Relaxed structures: amorphous Fe62B26Hf12

A learned potential made each cell by melting and quenching, and DFT then relaxed it at 0 K.

A cell of the glass, with its volume free (26 B, 62 Fe and 12 Hf atoms), relaxed in r2SCAN:
100
Lattice="10.4013 0 0 0 10.4013 0 0 0 10.4013" pbc="T T T"
Fe 3.862 9.461 0.207
Hf 8.228 0.614 0.407
Fe 0.122 9.51 0.352
B 5.712 0.192 0.46
B 0.233 1.186 0.627
Fe 1.907 8.019 0.804
Fe 4.809 4.215 0.906
Fe 0.403 4.418 0.941
Hf 6.09 8.282 1.148
Fe 6.738 5.57 1.236
B 1.749 5.964 1.39
B 8.252 6.914 1.538
Fe 10.335 6.985 1.497
Hf 4.083 1.586 1.766
Fe 1.477 2.352 1.767
Fe 6.774 3.008 1.824
B 3.691 8.185 1.834
Fe 9.449 2.677 1.881
Fe 2.84 4.332 2.027
Fe 8.695 8.816 2.249
Fe 2.314 9.894 2.286
B 0.445 8.821 2.384
Fe 6.821 0.432 2.511
Fe 10.211 0.453 2.509
Fe 8.832 5.003 2.467
B 4.789 3.67 2.947
Hf 4.523 6.158 3.131
Fe 2.002 7.468 3.148
Fe 4.624 9.582 3.175
Fe 0.835 5.134 3.284
Fe 7.271 6.779 3.301
B 6.899 8.877 3.361
B 1.671 1.191 3.496
Fe 8.114 2.214 3.834
Fe 6.583 4.392 3.802
Fe 5.571 1.955 3.877
B 3.14 0.486 4.011
Fe 10.016 7.449 4.023
Fe 0.079 2.394 4.154
Fe 0.929 9.744 4.332
Hf 2.779 3.197 4.434
B 5.784 7.951 4.445
Fe 8.78 10.236 4.358
Fe 6.304 10.114 4.832
Fe 8.66 5.423 5.028
Fe 3.3 8.848 5.039
Fe 7.904 8.038 5.106
Fe 2.278 6.176 5.181
B 4.454 7.126 5.303
B 1.288 7.946 5.331
B 8.927 3.383 5.472
Fe 4.432 0.865 5.606
Fe 5.157 3.526 5.613
Fe 0.422 4.311 5.59
B 4.203 5.404 5.598
Fe 6.226 6.11 5.699
Fe 1.96 0.916 5.905
Fe 7.073 1.809 5.942
Fe 10.3 6.632 6.279
Fe 10.02 8.997 6.333
B 1.712 9.321 6.337
B 2.959 4.694 6.59
Fe 5.691 8.517 6.564
Hf 9.931 1.505 6.712
Fe 7.249 4.04 6.671
Fe 7.829 9.981 6.703
B 5.893 0.146 6.893
Fe 3.401 2.454 7.057
B 1.356 5.521 7.178
Fe 3.95 6.848 7.235
Fe 1.8 7.589 7.526
Fe 1.471 3.518 7.615
Hf 8.012 7.355 7.607
Fe 5.514 1.891 7.845
Hf 3.634 9.942 7.867
Hf 9.436 4.544 7.959
Hf 4.998 4.592 8.059
Fe 1.004 9.925 8.142
B 1.576 1.528 8.235
B 2.727 5.364 8.269
Fe 7.995 1.716 8.381
Fe 9.044 9.806 8.59
B 7.069 3.506 8.714
Fe 5.587 7.666 8.806
Fe 6.368 9.968 8.911
Fe 10.385 7.726 9.052
Fe 7.027 5.636 9.19
B 10.391 0.81 9.308
Fe 1.128 5.689 9.502
B 2.018 8.832 9.453
Fe 0.175 2.744 9.663
B 4.46 0.872 9.778
Hf 2.894 3.147 9.777
Fe 2.106 0.613 10.131
Fe 6.023 2.124 10.075
B 6.393 4.061 10.216
Fe 8.332 8.131 10.2
Fe 9.062 5.835 10.3
Hf 3.711 6.443 10.287
Fe 8.364 3.492 10.35

A cell of the glass, with its volume free (26 B, 62 Fe and 12 Hf atoms), relaxed in r2SCAN:
100
Lattice="10.4359 0 0 0 10.4359 0 0 0 10.4359" pbc="T T T"
Fe 7.132 0.468 0.081
Hf 6.915 3.281 0.228
Fe 0.28 2.735 0.414
B 5.488 5.144 0.422
Hf 4.418 1.157 0.469
Fe 1.43 5.471 0.482
Fe 7.715 6.082 0.611
Fe 5.512 7.295 0.736
Fe 9.725 0.53 0.801
Fe 2.544 3.176 0.949
Fe 3.761 8.908 1.096
Fe 9.648 4.6 1.205
B 3.154 6.873 1.248
Fe 8.28 8.914 1.232
B 0.22 8.975 1.155
B 4.291 5.615 1.583
Fe 9.883 7.121 1.636
Hf 1.859 0.28 1.813
Fe 4.694 3.566 1.8
Fe 8.607 2.373 1.876
Fe 5.915 9.448 2.046
B 7.907 0.407 2.051
B 1.028 4.02 2.158
B 8.01 4.559 2.249
Fe 6.15 5.329 2.431
B 0.629 5.717 2.394
Fe 1.759 7.866 2.421
B 4.184 0.151 2.587
Fe 6.138 1.49 2.557
B 6.805 3.391 2.724
B 3.903 1.828 2.766
Fe 2.561 5.444 2.849
Fe 0.288 2.226 3.093
Fe 4.468 7.006 3.122
Fe 2.526 3.169 3.394
Hf 7.853 7.182 3.368
Hf 9.805 9.706 3.377
Fe 9.788 4.53 3.566
Fe 3.571 9.03 3.754
Fe 7.289 10.059 3.865
Fe 0.427 6.856 4.046
Fe 8.197 2.243 4.122
B 5.863 6.087 4.319
B 2.609 7.052 4.328
Fe 2.588 0.969 4.403
Fe 7.536 4.619 4.366
Fe 4.946 0.481 4.487
Hf 5.065 3.485 4.479
Fe 5.766 8.371 4.756
Fe 1.534 9.129 4.79
B 6.679 1.302 4.908
B 1.267 2.578 4.994
Fe 0.235 0.803 5.369
B 2.918 2.929 5.413
Fe 9.806 3.198 5.523
Hf 1.647 4.905 5.603
Fe 9.274 5.915 5.634
Fe 8.068 8.924 5.697
Fe 4.364 6.578 5.793
Fe 10.223 8.066 5.896
B 6.36 10.15 5.867
B 3.936 1.686 6.014
Fe 6.951 6.343 5.995
Fe 8.339 0.916 6.285
Fe 2.232 7.525 6.379
Hf 3.934 9.705 6.596
Fe 5.833 1.659 6.719
Fe 7.571 3.727 6.713
Fe 1.992 1.717 6.865
Fe 4.205 3.642 7.044
B 9.554 4.526 7.068
Fe 6.057 8.177 7.231
B 8.358 5.727 7.511
Hf 0.719 9.683 7.625
Fe 8.532 7.881 7.652
Fe 3.147 5.623 7.765
Fe 6.842 10.248 7.944
Hf 10.254 2.494 8.043
Hf 0.461 6.278 8.124
B 6.015 3.159 8.178
Fe 3.877 1.419 8.263
Fe 7.807 1.983 8.509
Hf 6.078 5.671 8.541
Fe 3.914 7.702 8.599
Fe 2.148 3.679 8.933
B 5.849 1.566 9.007
Fe 8.716 4.407 9.05
B 8.472 6.483 9.112
Fe 9.016 10.327 9.062
Fe 2.828 9.783 9.301
Fe 5.219 9.515 9.504
Fe 1.61 1.251 9.604
Fe 4.457 3.555 9.573
Fe 7.175 8.244 9.618
B 0.175 4.416 9.667
Fe 9.756 8.093 9.821
Fe 3.604 5.681 10.074
B 0.665 9.793 10.086
B 9.75 5.944 10.181
Fe 1.76 7.934 10.356

A cell of the glass, with its volume free (26 B, 62 Fe and 12 Hf atoms), relaxed in r2SCAN:
100
Lattice="10.3814 0 0 0 10.3814 0 0 0 10.3814" pbc="T T T"
B 2.773 1.87 0.041
Hf 2.236 9.11 0.244
Hf 0.56 3.068 0.257
B 9.385 4.991 0.286
Fe 5.896 3.821 0.355
Fe 10.016 0.34 0.464
B 4.084 5.256 0.549
Fe 6.764 8.394 0.504
B 4.813 9.509 0.6
Fe 10.024 8.077 0.727
Fe 8.291 3.082 0.792
Hf 1.427 5.851 1.035
Fe 4.326 7.465 1.278
Fe 4.113 0.862 1.443
Fe 3.399 3.385 1.489
Fe 1.693 1.183 1.736
Hf 7.997 6.344 1.755
Fe 8.445 9.507 1.979
Fe 5.483 5.419 2.158
Fe 9.869 4.577 2.379
Fe 0.574 9.612 2.439
Fe 5.828 9.603 2.4
Fe 9.765 1.762 2.541
Fe 7.418 1.301 2.557
Fe 3.277 5.423 2.735
Fe 2.199 7.609 2.725
B 5.982 7.504 2.795
B 5.444 1.36 2.851
Fe 1.412 3.306 2.958
Fe 2.844 9.765 3.081
Fe 10.095 7.507 3.179
Fe 5.192 3.338 3.312
Hf 7.709 3.723 3.451
B 4.516 6.823 3.464
Fe 3.296 1.795 3.601
B 4.506 0.16 3.664
B 3.176 3.806 3.925
Fe 7.757 7.983 4.032
B 7.274 9.991 3.958
Fe 9.429 9.646 4.214
Fe 6.455 5.971 4.31
Fe 0.983 1.048 4.36
Hf 1.212 5.579 4.461
Fe 8.929 5.854 4.492
Fe 10.167 3.442 4.72
Fe 1.367 8.875 4.783
Fe 5.792 1.13 4.88
Hf 5.238 8.645 4.901
Fe 4.218 5.203 4.999
Fe 3.059 7.282 4.966
Hf 8.496 1.363 5.103
B 4.209 2.949 5.207
Fe 3.21 0.476 5.643
Fe 2.125 3.07 5.649
Fe 6.238 3.397 5.68
B 7.643 4.99 5.91
Fe 9.791 7.779 5.967
Fe 7.459 9.577 6.125
B 0.099 2.019 6.229
B 5.965 5.362 6.24
Fe 0.213 10.133 6.449
Fe 7.394 7.084 6.463
B 4.852 2.007 6.612
Fe 8.687 3.34 6.654
B 1.495 8.043 6.743
Fe 9.648 5.448 6.823
B 1.476 1.345 6.96
Fe 3.659 8.22 7.045
Fe 4.409 4.104 7.083
B 5.829 8.475 7.235
Fe 6.908 1.588 7.295
Hf 2.428 5.774 7.272
Fe 5.075 0.04 7.35
B 8.917 9.071 7.379
Fe 5.193 6.543 7.643
Fe 0.78 3.344 7.686
B 0.438 7.067 7.762
Fe 2.316 9.903 7.764
Fe 3.161 1.998 7.881
Fe 6.875 4.73 8.079
Hf 9.2 1.14 8.369
Fe 7.235 9.162 8.502
Fe 5.374 2.686 8.621
Fe 0.045 9.033 8.78
Fe 9.08 3.972 8.883
B 4.671 4.971 9.016
Fe 0.602 5.332 9.025
Hf 8.634 6.917 8.998
Fe 1.339 1.047 9.218
B 7.379 2.859 9.193
Fe 4.895 8.526 9.168
B 1.024 7.317 9.436
Fe 4.009 0.41 9.456
Fe 2.962 3.934 9.499
Fe 3.277 6.664 9.559
B 7.682 4.909 10.11
Fe 5.956 6.236 10.062
B 8.528 9.42 10.138
Hf 6.618 0.834 10.331
B 4.436 2.291 10.357

A cell of the glass, with its volume free (26 B, 62 Fe and 12 Hf atoms), relaxed in r2SCAN:
100
Lattice="10.3901 0 0 0 10.3901 0 0 0 10.3901" pbc="T T T"
Fe 1.135 6.238 0.152
B 9.032 8.47 0.153
Fe 0.554 2.718 0.322
Fe 9.065 6.352 0.269
Fe 3.592 6.394 0.512
Fe 3.126 8.941 0.462
B 0.011 4.65 0.584
Fe 6.263 6.274 0.561
B 4.254 2.542 0.744
Fe 7.02 8.526 0.679
Fe 0.635 8.689 0.794
Fe 6.105 2.067 1.466
Fe 4.135 0.494 1.56
Fe 8.791 2.216 1.556
B 9.073 4.389 1.649
Fe 8.743 10.023 1.683
B 6.304 10.334 1.654
Fe 7.025 4.137 1.769
Fe 1.985 4.79 1.798
Fe 2.456 2.466 1.853
Fe 0.632 0.699 2.005
Fe 4.473 4.374 1.975
B 8.082 5.795 1.974
B 2.26 9.518 2.187
Fe 10.281 6.081 2.311
Fe 1.96 7.322 2.444
Hf 4.496 8.323 2.483
B 4.37 2.343 2.642
Fe 8.534 7.643 2.592
Fe 0.318 3.44 2.718
B 7.513 0.826 2.904
B 3.269 5.852 2.927
Fe 6.341 6.251 2.965
Fe 0.184 8.86 3.122
B 7.366 2.545 3.214
Fe 6.81 9.087 3.215
Fe 3.051 0.73 3.54
Fe 5.497 0.833 3.631
B 1.216 1.84 3.727
Fe 9.363 1.705 3.766
Fe 5.734 3.651 4.036
B 4.578 5.672 3.998
B 0.471 0.272 4.247
Hf 8.517 4.632 4.171
Fe 1.242 5.504 4.222
Hf 2.972 3.601 4.304
B 3.088 6.884 4.348
Fe 2.231 8.963 4.284
Fe 8.738 9.744 4.427
Fe 9.899 7.123 4.789
B 6.016 5.642 4.946
Fe 7.519 7.221 4.851
Fe 5.135 7.63 4.894
Fe 0.495 3.135 5.268
Fe 6.52 9.55 5.441
Hf 7.287 1.81 5.52
Fe 4.242 9.926 5.496
Fe 1.914 0.928 5.603
Fe 4.626 2.106 5.784
B 10.371 5.147 5.825
B 3.326 7.958 5.769
Fe 0.289 9.22 5.813
Fe 9.852 1.123 6.221
Fe 1.555 6.934 6.169
Fe 4.062 5.883 6.253
B 2.34 9.301 6.346
B 2.479 2.63 6.547
Fe 8.524 8.296 6.629
Fe 1.693 4.551 6.797
B 8.016 10.271 6.764
Fe 9.245 3.552 6.94
Fe 8.878 5.953 6.915
Hf 6.565 4.513 6.985
Fe 6.249 7.407 7.003
Fe 3.438 0.928 7.417
Fe 3.91 3.77 7.436
B 9.561 9.913 7.556
Fe 5.959 10.104 7.643
Fe 1.244 10.283 7.782
Fe 8.189 1.474 8.026
Fe 0.921 2.386 8.049
Hf 3.692 8.494 8.169
Fe 2.453 6.113 8.383
Hf 0.012 7.771 8.497
Fe 0.18 4.872 8.737
Fe 4.958 6.017 8.68
Hf 5.54 2.049 8.804
Fe 7.636 6.696 8.826
Fe 7.858 9.262 8.784
B 6.014 8.156 9.035
B 1.639 9.276 9.43
Hf 8.312 3.701 9.667
B 2.1 7.685 9.723
Hf 9.962 0.414 9.771
Hf 2.801 3.985 9.788
Hf 2.614 0.954 9.932
Fe 5.305 9.996 10.078
Fe 5.531 4.16 10.177
Fe 7.377 0.791 10.334
B 4.936 7.902 10.362
